Relaxed structures: Fm-3m LiF(100) on P-3m1 La2O2Se(01-11)

8 cells of LiF(100) on 2 of La2O2Se(01-11), with [001] along [2-1-10]; the film is strained by +2.7% and +0.5% in the plane and −0.8% along its normal. The learned potential PET-MAD placed the film on the substrate, for up to three pairs of terminations. DFT then relaxed up to 6 Å on each side of the interface, with the rest of the substrate held and the rest of the film rigid, and the same atoms of each slab alone.

The interface (72 F, 24 La, 72 Li, 24 O and 12 Se atoms), relaxed in r2SCAN+rVV10:
204
Lattice="4.074 0 0 0 15.9508 0 0 0 50.4" pbc="T T F"
O 4.071 3.3 7.573
O 2.034 11.276 7.573
La 2.031 2.239 8.097
Se 2.035 7.755 8.057
La 4.068 10.214 8.097
Se 4.072 15.73 8.057
La 4.072 5.404 8.483
La 2.035 13.379 8.483
O 2.037 4.385 9.251
O 4.074 12.36 9.251
O 2.035 1.717 10.44
O 4.072 9.692 10.44
La 4.07 0.635 11.193
La 2.033 8.611 11.193
Se 4.072 6.25 11.388
Se 2.035 14.226 11.388
La 2.036 3.863 11.555
La 4.073 11.839 11.555
O 0 2.789 12.279
O 2.037 10.765 12.279
O 0 0.161 13.605
O 2.037 8.137 13.605
La 0 7.051 14.381
La 2.037 15.027 14.381
Se 2.037 4.683 14.524
Se 0 12.658 14.524
La 0 2.314 14.667
La 2.037 10.289 14.667
O 2.037 1.228 15.443
O 0 9.204 15.443
O 0 6.576 16.769
O 2.037 14.551 16.769
La 2.037 5.49 17.545
La 0 13.466 17.545
Se 0 3.122 17.688
Se 2.037 11.097 17.688
La 2.037 0.753 17.831
La 0 8.728 17.831
O 2.037 7.643 18.607
O 0 15.618 18.607
O 2.036 5.024 19.932
O 4.073 12.995 19.909
La 2.036 11.917 20.65
La 4.072 3.934 20.688
Se 2.036 1.572 20.843
Se 4.073 9.533 20.826
La 2.036 7.165 21.029
La 4.073 15.159 21.001
O 2.036 14.084 21.73
O 4.073 6.082 21.794
O 4.072 3.408 23.026
O 2.037 11.372 22.959
La 4.072 10.383 23.724
La 2.034 2.374 23.813
Se 4.072 0.047 24.106
Se 2.035 8.017 24.124
La 2.036 13.569 24.077
La 4.071 5.537 24.155
O 4.073 12.534 24.556
O 2.034 4.503 24.704
F 2.033 2.11 26.634
Li 2.032 4.385 26.691
F 2.03 14.053 26.804
F 4.069 4.379 26.853
Li 2.032 8.219 26.896
Li 2.031 0.13 26.968
Li 4.066 2.037 26.992
Li 4.071 14.072 27.024
F 2.03 6.285 27.123
F 4.067 8.249 27.14
F 2.03 10.217 27.065
F 4.068 0.126 27.183
Li 2.031 12.099 27.228
Li 4.069 6.339 27.275
Li 4.068 10.176 27.28
F 4.067 12.111 27.265
F 4.068 2.232 28.921
Li 4.067 4.204 28.925
F 2.03 0.213 29.008
Li 4.067 0.189 29.036
Li 2.029 2.232 28.993
F 2.031 4.171 28.961
Li 2.03 6.202 29.043
F 4.067 6.19 29.1
F 2.03 8.207 29.103
Li 4.067 8.204 29.092
Li 2.03 10.144 29.103
F 4.067 10.177 29.147
F 2.03 12.195 29.12
Li 4.067 12.18 29.131
Li 2.032 14.175 29.088
F 4.067 14.156 29.065
Li 2.029 0.232 31.017
F 4.067 0.236 31.01
F 2.03 2.208 30.989
Li 4.066 2.228 31.005
Li 2.029 4.202 30.991
F 4.067 4.18 31.001
F 2.03 6.174 31.031
Li 4.066 6.178 31.037
Li 2.029 8.176 31.043
F 2.03 14.195 31.039
Li 4.066 14.18 31.042
F 4.067 8.18 31.059
F 2.03 10.189 31.062
Li 4.066 10.173 31.07
Li 2.029 12.174 31.059
F 4.067 12.191 31.066
F 2.029 0.217 33.006
Li 4.066 0.217 33.006
Li 2.029 2.211 33.006
F 4.066 2.211 33.006
F 2.029 4.204 33.006
Li 4.066 4.204 33.006
Li 2.029 6.198 33.006
F 4.066 6.198 33.006
F 2.029 8.192 33.006
Li 4.066 8.192 33.006
Li 2.029 10.186 33.006
F 4.066 10.186 33.006
F 2.029 12.18 33.006
Li 4.066 12.18 33.006
Li 2.029 14.174 33.006
F 4.066 14.174 33.006
Li 2.029 0.217 34.973
F 4.066 0.217 34.973
F 2.029 2.211 34.973
Li 4.066 2.211 34.973
Li 2.029 4.204 34.973
F 4.066 4.204 34.973
F 2.029 6.198 34.973
Li 4.066 6.198 34.973
Li 2.029 8.192 34.973
F 4.066 8.192 34.973
F 2.029 10.186 34.973
Li 4.066 10.186 34.973
Li 2.029 12.18 34.973
F 4.066 12.18 34.973
F 2.029 14.174 34.973
Li 4.066 14.174 34.973
F 2.029 0.217 36.941
Li 4.066 0.217 36.941
Li 2.029 2.211 36.941
F 4.066 2.211 36.941
F 2.029 4.204 36.941
Li 4.066 4.204 36.941
Li 2.029 6.198 36.941
F 4.066 6.198 36.941
F 2.029 8.192 36.941
Li 4.066 8.192 36.941
Li 2.029 10.186 36.941
F 4.066 10.186 36.941
F 2.029 12.18 36.941
Li 4.066 12.18 36.941
Li 2.029 14.174 36.941
F 4.066 14.174 36.941
Li 2.029 0.217 38.908
F 4.066 0.217 38.908
F 2.029 2.211 38.908
Li 4.066 2.211 38.908
Li 2.029 4.204 38.908
F 4.066 4.204 38.908
F 2.029 6.198 38.908
Li 4.066 6.198 38.908
Li 2.029 8.192 38.908
F 4.066 8.192 38.908
F 2.029 10.186 38.908
Li 4.066 10.186 38.908
Li 2.029 12.18 38.908
F 4.066 12.18 38.908
F 2.029 14.174 38.908
Li 4.066 14.174 38.908
Li 0 0.218 40.89
F 2.03 0.217 40.878
Li 2.037 2.212 40.89
F 4.067 2.21 40.878
Li 0 4.206 40.89
F 2.03 4.204 40.878
Li 2.037 6.199 40.89
F 4.067 6.198 40.878
Li 0 8.193 40.89
F 2.03 8.192 40.878
Li 2.037 10.187 40.89
F 4.067 10.186 40.878
Li 0 12.181 40.89
F 2.03 12.18 40.878
Li 2.037 14.175 40.89
F 4.067 14.173 40.878
Li 2.032 0.215 42.807
Li 4.069 2.209 42.807
Li 2.032 4.203 42.807
Li 4.069 6.197 42.807
Li 2.032 8.19 42.807
Li 4.069 10.184 42.807
Li 2.032 12.178 42.807
Li 4.069 14.172 42.807
F 4.069 0.217 42.887
F 2.032 2.211 42.887
F 4.069 4.205 42.887
F 2.032 6.199 42.887
F 4.069 8.193 42.887
F 2.032 10.187 42.887
F 4.069 12.18 42.887
F 2.032 14.174 42.887

The strained slab of Fm-3m LiF(100) alone (72 F and 72 Li atoms), relaxed in r2SCAN+rVV10:
144
Lattice="4.074 0 0 0 15.9508 0 0 0 30.24" pbc="T T F"
F 4.066 0.225 7.223
F 2.029 2.219 7.222
F 4.066 4.212 7.221
F 2.03 6.207 7.222
F 4.066 8.2 7.221
F 2.03 10.195 7.221
F 4.066 12.188 7.222
F 2.029 14.182 7.222
Li 2.031 0.223 7.282
Li 4.067 2.216 7.282
Li 2.03 4.209 7.28
Li 4.066 6.206 7.281
Li 2.03 8.198 7.281
Li 4.066 10.193 7.281
Li 2.03 12.185 7.281
Li 4.067 14.179 7.282
F 2.029 0.225 9.218
Li 4.065 0.224 9.203
Li 2.028 2.218 9.204
F 4.066 2.219 9.218
F 2.029 4.212 9.217
Li 4.065 4.21 9.202
Li 2.029 6.204 9.202
F 4.066 6.206 9.217
F 2.029 8.201 9.217
Li 4.066 8.199 9.203
Li 2.028 10.193 9.203
F 4.066 10.194 9.217
F 2.029 12.188 9.217
Li 4.066 12.188 9.203
Li 2.029 14.181 9.204
F 4.066 14.182 9.218
Li 2.028 0.224 11.185
F 4.066 0.225 11.182
F 2.029 2.219 11.182
Li 4.064 2.218 11.185
Li 2.027 4.212 11.185
F 4.066 4.213 11.183
F 2.029 6.207 11.182
Li 4.065 6.205 11.184
Li 2.027 8.199 11.185
F 4.066 8.201 11.182
F 2.029 10.195 11.182
Li 4.064 10.194 11.185
Li 2.028 12.187 11.185
F 4.066 12.188 11.182
F 2.029 14.182 11.182
Li 4.064 14.181 11.185
F 2.028 0.226 13.155
Li 4.065 0.226 13.155
Li 2.028 2.22 13.155
F 4.065 2.22 13.155
F 2.028 4.213 13.155
Li 4.065 4.213 13.155
Li 2.028 6.207 13.155
F 4.065 6.207 13.155
F 2.028 8.201 13.155
Li 4.065 8.201 13.155
Li 2.028 10.195 13.155
F 4.065 10.195 13.155
F 2.028 12.189 13.155
Li 4.065 12.189 13.155
Li 2.028 14.183 13.155
F 4.065 14.183 13.155
Li 2.028 0.226 15.123
F 4.065 0.226 15.123
F 2.028 2.22 15.123
Li 4.065 2.22 15.123
Li 2.028 4.213 15.123
F 4.065 4.213 15.123
F 2.028 6.207 15.123
Li 4.065 6.207 15.123
Li 2.028 8.201 15.123
F 4.065 8.201 15.123
F 2.028 10.195 15.123
Li 4.065 10.195 15.123
Li 2.028 12.189 15.123
F 4.065 12.189 15.123
F 2.028 14.183 15.123
Li 4.065 14.183 15.123
F 2.028 0.226 17.09
Li 4.065 0.226 17.09
Li 2.028 2.22 17.09
F 4.065 2.22 17.09
F 2.028 4.213 17.09
Li 4.065 4.213 17.09
Li 2.028 6.207 17.09
F 4.065 6.207 17.09
F 2.028 8.201 17.09
Li 4.065 8.201 17.09
Li 2.028 10.195 17.09
F 4.065 10.195 17.09
F 2.028 12.189 17.09
Li 4.065 12.189 17.09
Li 2.028 14.183 17.09
F 4.065 14.183 17.09
Li 2.028 0.226 19.057
F 4.065 0.226 19.057
F 2.028 2.22 19.057
Li 4.065 2.22 19.057
Li 2.028 4.213 19.057
F 4.065 4.213 19.057
F 2.028 6.207 19.057
Li 4.065 6.207 19.057
Li 2.028 8.201 19.057
F 4.065 8.201 19.057
F 2.028 10.195 19.057
Li 4.065 10.195 19.057
Li 2.028 12.189 19.057
F 4.065 12.189 19.057
F 2.028 14.183 19.057
Li 4.065 14.183 19.057
F 2.028 0.226 21.027
Li 4.072 0.227 21.039
Li 2.035 2.221 21.039
F 4.065 2.219 21.027
F 2.028 4.213 21.027
Li 4.072 4.215 21.039
Li 2.035 6.209 21.039
F 4.065 6.207 21.027
F 2.028 8.201 21.027
Li 4.072 8.202 21.039
Li 2.035 10.196 21.039
F 4.065 10.195 21.027
F 2.028 12.188 21.027
Li 4.072 12.19 21.039
Li 2.035 14.184 21.039
F 4.065 14.182 21.027
Li 2.031 0.224 22.956
F 4.067 0.226 23.036
F 2.03 2.22 23.036
Li 4.068 2.218 22.956
Li 2.031 4.212 22.956
F 4.067 4.214 23.036
F 2.03 6.208 23.036
Li 4.068 6.205 22.956
Li 2.031 8.199 22.956
F 4.067 8.202 23.036
F 2.03 10.195 23.036
Li 4.068 10.193 22.956
Li 2.031 12.187 22.956
F 4.067 12.189 23.036
F 2.03 14.183 23.036
Li 4.068 14.181 22.956
